Relaxed point defects in CoGa2Al6 (P-62m)

Each is one defect in a periodic cell, named by the atoms that it adds and removes. Nearby atoms may have rearranged, and its site needn't be the most stable one. Unless it was free, the lattice is the bulk crystal's, which may come from another functional.

One interstitial S atom (Al54Co9Ga18S), relaxed in r2SCAN with the lattice free:
82
Lattice="0 0.0001 -10.9306 0 -11.6964 -0.0001 -10.1294 5.8482 0" pbc="T T T"
Ga -6.757 -3.904 -9.159
Al -2.629 -7.295 -9.082
Al -5.061 -5.874 -9.141
Al -9.311 -4.387 -9.141
Ga -3.35 -1.991 -9.133
Ga -10.116 -1.91 -9.133
Al -5.898 -1.45 -9.141
Al -1.628 0.066 -9.082
Al -5.883 1.367 -9.082
Ga -3.38 1.945 -9.124
Ga -6.804 3.886 -9.132
Al -2.619 -4.516 -9.023
Al -8.295 -0.014 -9.023
Al -9.356 4.516 -9.023
Ga -0.004 -3.904 -8.339
Co -0.005 -11.584 -7.266
Al -1.219 -9.468 -7.317
Al -4.707 -8.022 -7.317
Co -3.481 -5.913 -7.266
Al -7.69 -5.758 -7.287
Al -4.684 -3.785 -7.287
Al -7.896 -2.168 -7.287
Co -6.654 -0.063 -7.266
Al -4.215 -0.069 -7.317
Al -1.047 -6.01 -7.235
Al -1.306 -1.947 -7.235
Al -7.787 2.094 -7.235
Al -2.651 -7.323 -5.471
Al -5.11 -5.904 -5.471
Al -2.614 -4.511 -5.471
Al -9.312 -4.329 -5.471
Ga -6.757 -3.904 -5.471
Ga -0.004 -3.904 -5.471
Ga -3.324 -2.005 -5.471
Ga -10.117 -1.881 -5.471
Al -5.847 -1.478 -5.471
Al -8.302 -0.013 -5.471
Al -1.641 0.099 -5.471
Al -5.848 1.361 -5.471
Ga -3.38 1.944 -5.471
Ga -6.828 3.871 -5.471
Al -9.354 4.509 -5.471
Co -0.005 -11.584 -3.677
Al -1.047 -6.01 -3.707
Co -3.481 -5.913 -3.677
Al -7.69 -5.758 -3.656
Al -4.684 -3.785 -3.656
Al -7.896 -2.168 -3.656
Al -1.306 -1.947 -3.707
Co -6.654 -0.063 -3.677
Al -7.787 2.094 -3.707
Al -1.219 -9.468 -3.626
Al -4.707 -8.022 -3.626
Al -4.215 -0.069 -3.626
Ga -0.004 -3.904 -2.604
Al -2.629 -7.295 -1.861
Al -2.619 -4.516 -1.92
Al -8.295 -0.014 -1.92
Al -1.628 0.066 -1.861
Al -5.883 1.367 -1.861
Al -9.356 4.516 -1.92
Al -5.061 -5.874 -1.802
Al -9.311 -4.387 -1.802
Ga -6.757 -3.904 -1.784
Ga -3.35 -1.991 -1.81
Ga -10.116 -1.91 -1.81
Al -5.898 -1.45 -1.802
Ga -3.38 1.944 -1.819
Ga -6.804 3.886 -1.81
Al -1.226 -9.56 -0.006
Al -4.623 -7.983 -0.006
Al -1.037 -6.104 -0.006
Al -7.704 -5.86 -0.006
Co -3.376 -5.851 -0.006
S -0.004 -3.904 -0.006
Al -4.588 -3.746 -0.006
Al -7.977 -2.105 -0.006
Al -1.392 -1.909 -0.006
Co -6.761 -0.003 -0.006
Al -4.291 -0.017 -0.006
Co -0.003 -0.009 -0.006
Al -7.711 2.15 -0.006
